Relaxed structures from a DFT study of CH3OH adsorbed on Si-terminated PtSi(011) (axes b < a < c)

They can include metastable forms and reference structures, such as a clean host or a free molecule. Learned potentials proposed many of the starting structures, and made any amorphous part.

A slab (CH4OPt48Si48), relaxed in rev-vdW-DF2 with the first 48 atoms held:
102
Lattice="13.2958 0 0 -5.9615 11.8844 0 0 0 25" pbc="T T F"
Si 6.135 1.099 6
Si 12.101 1.52 6
Si 1.321 4.07 6
Si 7.286 4.491 6
Si -3.494 7.041 6
Si 2.472 7.462 6
Si 4.988 10.012 6
Si -2.342 10.433 6
Pt 3.877 0.831 6.859
Pt 8.06 2.352 6.859
Pt -0.938 3.802 6.859
Pt 3.245 5.323 6.859
Pt 7.544 6.773 6.859
Pt -1.569 8.294 6.859
Pt 2.729 9.744 6.859
Pt 6.912 11.265 6.859
Pt 10.164 0.376 7.21
Pt 1.167 1.826 7.21
Pt 5.35 3.347 7.21
Pt 9.648 4.797 7.21
Pt 0.535 6.318 7.21
Pt 4.834 7.768 7.21
Pt -4.279 9.289 7.21
Pt 0.019 10.739 7.21
Si 7.906 0.108 8.069
Si 10.422 2.658 8.069
Si 3.091 3.079 8.069
Si 5.607 5.629 8.069
Si -1.723 6.051 8.069
Si 0.793 8.601 8.069
Si 6.758 9.022 8.069
Si -4.021 11.572 8.069
Si 4.608 0.151 9.099
Si 7.124 2.701 9.099
Si -0.206 3.122 9.099
Si 2.31 5.672 9.099
Si 8.275 6.093 9.099
Si -2.505 8.643 9.099
Si 3.461 9.065 9.099
Si 5.977 11.615 9.099
Pt 0.567 0.984 9.958
Pt 4.866 2.433 9.958
Pt 9.049 3.955 9.958
Pt 0.051 5.405 9.958
Pt 4.234 6.926 9.958
Pt 8.533 8.376 9.958
Pt -0.58 9.897 9.958
Pt 3.719 11.347 9.958
Pt 6.956 0.472 10.266
Pt 11.177 1.968 10.265
Pt 2.139 3.443 10.267
Pt 6.362 4.938 10.264
Pt -2.673 6.408 10.263
Pt 1.55 7.912 10.265
Pt 5.797 9.387 10.27
Pt -3.265 10.881 10.264
Si 2.845 1.301 11.126
Si 8.948 1.637 11.12
Si -1.965 4.267 11.125
Si 4.128 4.613 11.123
Si 6.504 7.236 11.097
Si -0.679 7.578 11.126
Si 1.698 10.212 11.125
Si 7.782 10.581 11.097
Si -0.426 1.239 12.288
Si 5.535 1.643 12.291
Si 8.061 4.186 12.286
Si 0.723 4.618 12.294
Si 3.24 7.158 12.296
Si 9.245 7.557 12.26
Si -1.57 10.135 12.282
Si 4.386 10.556 12.285
Pt 5.74 3.953 13.039
Pt 0.913 6.928 13.048
Pt -3.909 9.884 13.026
Pt 0.402 11.341 13.045
Pt 10.545 0.978 13.05
Pt 1.552 2.43 13.054
Pt 10.025 5.394 13.067
Pt 5.204 8.367 13.082
Pt 3.575 0.414 13.203
Pt 7.841 1.895 13.198
Pt -1.237 3.402 13.208
Pt 3.028 4.865 13.206
Pt 7.241 6.374 13.209
Pt -1.782 7.844 13.218
Pt 2.439 9.341 13.207
Pt 6.691 10.845 13.208
Si 7.475 8.672 13.942
Si 1.299 0.184 14.188
Si 3.828 2.714 14.17
Si 9.78 3.127 14.179
Si -0.982 5.688 14.181
Si 4.957 6.09 14.188
Si 0.161 9.092 14.171
Si 2.675 11.631 14.174
O 7.796 8.717 15.816
H -3.513 8.028 16.039
H 8.021 9.656 16.026
H 8.474 6.793 16.122
C 8.782 7.799 16.428
H 8.713 7.926 17.513

A slab (CH4OPt48Si48), relaxed in rev-vdW-DF2 with the first 48 atoms held:
102
Lattice="13.2958 0 0 -5.9615 11.8844 0 0 0 25" pbc="T T F"
Si 6.135 1.099 6
Si 12.101 1.52 6
Si 1.321 4.07 6
Si 7.286 4.491 6
Si -3.494 7.041 6
Si 2.472 7.462 6
Si 4.988 10.012 6
Si -2.342 10.433 6
Pt 3.877 0.831 6.859
Pt 8.06 2.352 6.859
Pt -0.938 3.802 6.859
Pt 3.245 5.323 6.859
Pt 7.544 6.773 6.859
Pt -1.569 8.294 6.859
Pt 2.729 9.744 6.859
Pt 6.912 11.265 6.859
Pt 10.164 0.376 7.21
Pt 1.167 1.826 7.21
Pt 5.35 3.347 7.21
Pt 9.648 4.797 7.21
Pt 0.535 6.318 7.21
Pt 4.834 7.768 7.21
Pt -4.279 9.289 7.21
Pt 0.019 10.739 7.21
Si 7.906 0.108 8.069
Si 10.422 2.658 8.069
Si 3.091 3.079 8.069
Si 5.607 5.629 8.069
Si -1.723 6.051 8.069
Si 0.793 8.601 8.069
Si 6.758 9.022 8.069
Si -4.021 11.572 8.069
Si 4.608 0.151 9.099
Si 7.124 2.701 9.099
Si -0.206 3.122 9.099
Si 2.31 5.672 9.099
Si 8.275 6.093 9.099
Si -2.505 8.643 9.099
Si 3.461 9.065 9.099
Si 5.977 11.615 9.099
Pt 0.567 0.984 9.958
Pt 4.866 2.433 9.958
Pt 9.049 3.955 9.958
Pt 0.051 5.405 9.958
Pt 4.234 6.926 9.958
Pt 8.533 8.376 9.958
Pt -0.58 9.897 9.958
Pt 3.719 11.347 9.958
Pt 6.954 0.473 10.265
Pt 11.175 1.963 10.259
Pt 2.143 3.438 10.264
Pt 6.366 4.941 10.264
Pt -2.687 6.42 10.271
Pt 1.546 7.906 10.277
Pt 5.81 9.385 10.267
Pt -3.266 10.882 10.266
Si 2.849 1.297 11.124
Si 8.941 1.643 11.123
Si -1.982 4.267 11.081
Si 4.138 4.607 11.126
Si 6.513 7.24 11.126
Si -0.701 7.611 11.099
Si 1.699 10.215 11.126
Si 7.801 10.55 11.121
Si -0.418 1.209 12.28
Si 5.539 1.654 12.294
Si 8.065 4.19 12.3
Si 0.766 4.588 12.257
Si 3.242 7.164 12.287
Si 9.207 7.588 12.287
Si -1.573 10.161 12.284
Si 4.387 10.547 12.289
Pt 10.55 0.972 13.034
Pt 5.223 8.367 13.043
Pt 0.409 11.356 13.046
Pt 1.542 2.425 13.07
Pt 5.736 3.96 13.051
Pt 10.031 5.402 13.096
Pt 0.904 6.905 13.07
Pt -3.898 9.897 13.052
Pt 3.577 0.436 13.208
Pt 7.85 1.901 13.211
Pt -1.246 3.392 13.169
Pt 3.036 4.872 13.216
Pt 7.265 6.37 13.207
Pt -1.784 7.886 13.207
Pt 2.425 9.322 13.203
Pt 6.693 10.809 13.199
Si -1.001 5.704 13.939
Si 1.298 0.159 14.18
Si 3.834 2.719 14.182
Si 9.784 3.12 14.193
Si 4.982 6.12 14.171
Si 7.494 8.661 14.175
Si 0.15 9.119 14.182
Si 2.68 11.627 14.169
O -0.826 5.396 15.809
H 0.979 4.316 16.022
H -1.4 4.616 16.002
H 1.078 6.11 16.147
C 0.506 5.22 16.427
H 0.355 5.163 17.51

A slab (CH4OPt48Si48), relaxed in rev-vdW-DF2 with the first 48 atoms held:
102
Lattice="13.2958 0 0 -5.9615 11.8844 0 0 0 25" pbc="T T F"
Si 6.135 1.099 6
Si 12.101 1.52 6
Si 1.321 4.07 6
Si 7.286 4.491 6
Si -3.494 7.041 6
Si 2.472 7.462 6
Si 4.988 10.012 6
Si -2.342 10.433 6
Pt 3.877 0.831 6.859
Pt 8.06 2.352 6.859
Pt -0.938 3.802 6.859
Pt 3.245 5.323 6.859
Pt 7.544 6.773 6.859
Pt -1.569 8.294 6.859
Pt 2.729 9.744 6.859
Pt 6.912 11.265 6.859
Pt 10.164 0.376 7.21
Pt 1.167 1.826 7.21
Pt 5.35 3.347 7.21
Pt 9.648 4.797 7.21
Pt 0.535 6.318 7.21
Pt 4.834 7.768 7.21
Pt -4.279 9.289 7.21
Pt 0.019 10.739 7.21
Si 7.906 0.108 8.069
Si 10.422 2.658 8.069
Si 3.091 3.079 8.069
Si 5.607 5.629 8.069
Si -1.723 6.051 8.069
Si 0.793 8.601 8.069
Si 6.758 9.022 8.069
Si -4.021 11.572 8.069
Si 4.608 0.151 9.099
Si 7.124 2.701 9.099
Si -0.206 3.122 9.099
Si 2.31 5.672 9.099
Si 8.275 6.093 9.099
Si -2.505 8.643 9.099
Si 3.461 9.065 9.099
Si 5.977 11.615 9.099
Pt 0.567 0.984 9.958
Pt 4.866 2.433 9.958
Pt 9.049 3.955 9.958
Pt 0.051 5.405 9.958
Pt 4.234 6.926 9.958
Pt 8.533 8.376 9.958
Pt -0.58 9.897 9.958
Pt 3.719 11.347 9.958
Pt 6.956 0.465 10.263
Pt 11.179 1.97 10.265
Pt 2.13 3.445 10.27
Pt 6.364 4.939 10.264
Pt -2.673 6.415 10.266
Pt 1.548 7.911 10.265
Pt 5.806 9.385 10.267
Pt -3.267 10.88 10.264
Si 2.837 1.294 11.098
Si 8.95 1.636 11.126
Si -1.969 4.27 11.125
Si 4.115 4.639 11.097
Si 6.512 7.243 11.126
Si -0.681 7.579 11.12
Si 1.702 10.209 11.125
Si 7.795 10.556 11.123
Si -0.427 1.216 12.296
Si 5.578 1.615 12.26
Si 8.059 4.193 12.282
Si 0.718 4.614 12.285
Si 3.241 7.182 12.288
Si 9.203 7.585 12.291
Si -1.568 10.129 12.286
Si 4.39 10.56 12.294
Pt 10.542 0.986 13.048
Pt 5.72 3.942 13.024
Pt 10.031 5.4 13.045
Pt -3.889 9.896 13.039
Pt 1.537 2.425 13.082
Pt 0.916 6.92 13.05
Pt 5.219 8.373 13.054
Pt 0.397 11.336 13.068
Pt 3.575 0.433 13.211
Pt 7.848 1.902 13.217
Pt -1.228 3.399 13.207
Pt 3.023 4.904 13.208
Pt 7.242 6.357 13.203
Pt -1.787 7.838 13.198
Pt 2.431 9.345 13.208
Pt 6.695 10.808 13.206
Si 3.808 2.732 13.943
Si 1.291 0.149 14.188
Si 9.79 3.15 14.171
Si -0.992 5.689 14.173
Si 4.966 6.127 14.189
Si 7.495 8.657 14.17
Si 0.152 9.069 14.179
Si 2.685 11.63 14.182
O 4.119 2.788 15.818
H 6.144 2.226 16.048
H 4.287 3.737 16.03
H 4.917 0.908 16.106
C 5.158 1.928 16.427
H 5.074 2.037 17.512

A slab (CH4OPt48Si48), relaxed in rev-vdW-DF2 with the first 48 atoms held:
102
Lattice="13.2958 0 0 -5.9615 11.8844 0 0 0 25" pbc="T T F"
Si 6.135 1.099 6
Si 12.101 1.52 6
Si 1.321 4.07 6
Si 7.286 4.491 6
Si -3.494 7.041 6
Si 2.472 7.462 6
Si 4.988 10.012 6
Si -2.342 10.433 6
Pt 3.877 0.831 6.859
Pt 8.06 2.352 6.859
Pt -0.938 3.802 6.859
Pt 3.245 5.323 6.859
Pt 7.544 6.773 6.859
Pt -1.569 8.294 6.859
Pt 2.729 9.744 6.859
Pt 6.912 11.265 6.859
Pt 10.164 0.376 7.21
Pt 1.167 1.826 7.21
Pt 5.35 3.347 7.21
Pt 9.648 4.797 7.21
Pt 0.535 6.318 7.21
Pt 4.834 7.768 7.21
Pt -4.279 9.289 7.21
Pt 0.019 10.739 7.21
Si 7.906 0.108 8.069
Si 10.422 2.658 8.069
Si 3.091 3.079 8.069
Si 5.607 5.629 8.069
Si -1.723 6.051 8.069
Si 0.793 8.601 8.069
Si 6.758 9.022 8.069
Si -4.021 11.572 8.069
Si 4.608 0.151 9.099
Si 7.124 2.701 9.099
Si -0.206 3.122 9.099
Si 2.31 5.672 9.099
Si 8.275 6.093 9.099
Si -2.505 8.643 9.099
Si 3.461 9.065 9.099
Si 5.977 11.615 9.099
Pt 0.567 0.984 9.958
Pt 4.866 2.433 9.958
Pt 9.049 3.955 9.958
Pt 0.051 5.405 9.958
Pt 4.234 6.926 9.958
Pt 8.533 8.376 9.958
Pt -0.58 9.897 9.958
Pt 3.719 11.347 9.958
Pt 6.956 0.472 10.266
Pt 11.177 1.968 10.267
Pt 2.139 3.443 10.265
Pt 6.362 4.936 10.263
Pt -2.673 6.408 10.263
Pt 1.55 7.912 10.265
Pt 5.797 9.392 10.267
Pt -3.267 10.878 10.272
Si 2.845 1.301 11.125
Si 8.948 1.636 11.121
Si -1.966 4.268 11.125
Si 4.127 4.613 11.124
Si 6.504 7.238 11.085
Si -0.68 7.579 11.127
Si 1.698 10.212 11.124
Si 7.784 10.58 11.102
Si -0.425 1.242 12.286
Si 5.534 1.637 12.289
Si 8.063 4.18 12.282
Si 0.725 4.622 12.294
Si 3.242 7.157 12.297
Si 9.247 7.558 12.261
Si -1.576 10.135 12.288
Si 4.388 10.561 12.284
Pt 1.556 2.439 13.048
Pt 5.737 3.945 13.036
Pt 0.405 11.338 13.043
Pt 10.546 0.98 13.055
Pt 10.026 5.392 13.065
Pt 0.916 6.929 13.051
Pt 5.208 8.373 13.068
Pt -3.915 9.879 13.062
Pt 3.573 0.412 13.202
Pt 7.841 1.893 13.199
Pt -1.236 3.403 13.208
Pt 3.034 4.871 13.21
Pt 7.237 6.363 13.186
Pt -1.78 7.844 13.216
Pt 2.444 9.34 13.205
Pt 6.694 10.85 13.213
Si 7.475 8.665 13.935
Si 1.299 0.2 14.181
Si 3.83 2.715 14.168
Si 9.78 3.126 14.177
Si -0.984 5.687 14.179
Si 4.967 6.096 14.195
Si 0.164 9.093 14.168
Si 2.676 11.63 14.18
O 7.597 8.356 15.811
H 7.354 7.404 15.919
H 5.761 9.12 16.525
H 7.178 10.234 16.549
C 6.833 9.213 16.74
H 7.085 8.893 17.757

A slab (CH4OPt48Si48), relaxed in rev-vdW-DF2 with the first 48 atoms held:
102
Lattice="13.2958 0 0 -5.9615 11.8844 0 0 0 25" pbc="T T F"
Si 6.135 1.099 6
Si 12.101 1.52 6
Si 1.321 4.07 6
Si 7.286 4.491 6
Si -3.494 7.041 6
Si 2.472 7.462 6
Si 4.988 10.012 6
Si -2.342 10.433 6
Pt 3.877 0.831 6.859
Pt 8.06 2.352 6.859
Pt -0.938 3.802 6.859
Pt 3.245 5.323 6.859
Pt 7.544 6.773 6.859
Pt -1.569 8.294 6.859
Pt 2.729 9.744 6.859
Pt 6.912 11.265 6.859
Pt 10.164 0.376 7.21
Pt 1.167 1.826 7.21
Pt 5.35 3.347 7.21
Pt 9.648 4.797 7.21
Pt 0.535 6.318 7.21
Pt 4.834 7.768 7.21
Pt -4.279 9.289 7.21
Pt 0.019 10.739 7.21
Si 7.906 0.108 8.069
Si 10.422 2.658 8.069
Si 3.091 3.079 8.069
Si 5.607 5.629 8.069
Si -1.723 6.051 8.069
Si 0.793 8.601 8.069
Si 6.758 9.022 8.069
Si -4.021 11.572 8.069
Si 4.608 0.151 9.099
Si 7.124 2.701 9.099
Si -0.206 3.122 9.099
Si 2.31 5.672 9.099
Si 8.275 6.093 9.099
Si -2.505 8.643 9.099
Si 3.461 9.065 9.099
Si 5.977 11.615 9.099
Pt 0.567 0.984 9.958
Pt 4.866 2.433 9.958
Pt 9.049 3.955 9.958
Pt 0.051 5.405 9.958
Pt 4.234 6.926 9.958
Pt 8.533 8.376 9.958
Pt -0.58 9.897 9.958
Pt 3.719 11.347 9.958
Pt 6.953 0.473 10.263
Pt 11.176 1.965 10.263
Pt 2.143 3.438 10.269
Pt 6.365 4.941 10.265
Pt -2.685 6.422 10.276
Pt 1.546 7.908 10.265
Pt 5.81 9.385 10.268
Pt -3.265 10.881 10.267
Si 2.847 1.297 11.127
Si 8.942 1.642 11.122
Si -1.981 4.268 11.083
Si 4.136 4.607 11.131
Si 6.515 7.24 11.127
Si -0.701 7.613 11.106
Si 1.699 10.214 11.123
Si 7.803 10.548 11.122
Si -0.416 1.206 12.282
Si 5.535 1.652 12.293
Si 8.06 4.189 12.295
Si 0.763 4.584 12.255
Si 3.245 7.161 12.283
Si 9.213 7.582 12.289
Si -1.574 10.154 12.287
Si 4.389 10.546 12.289
Pt 10.551 0.969 13.032
Pt 0.905 6.909 13.032
Pt 5.223 8.364 13.045
Pt 0.407 11.353 13.043
Pt 1.539 2.424 13.083
Pt 5.731 3.959 13.051
Pt 10.031 5.393 13.093
Pt -3.894 9.888 13.055
Pt 3.575 0.433 13.208
Pt 7.846 1.897 13.205
Pt -1.246 3.386 13.178
Pt 3.031 4.872 13.223
Pt 7.264 6.367 13.207
Pt -1.776 7.877 13.231
Pt 2.426 9.323 13.199
Pt 6.696 10.804 13.2
Si -0.99 5.695 13.943
Si 1.298 0.153 14.182
Si 3.831 2.718 14.186
Si 9.777 3.115 14.182
Si 4.98 6.118 14.172
Si 7.495 8.656 14.178
Si 0.155 9.122 14.18
Si 2.68 11.625 14.168
H -0.452 4.28 15.743
O -0.597 5.259 15.753
H 1.421 5.786 16.09
C 0.437 5.955 16.545
H 0.173 7.016 16.51
H 0.375 5.566 17.567
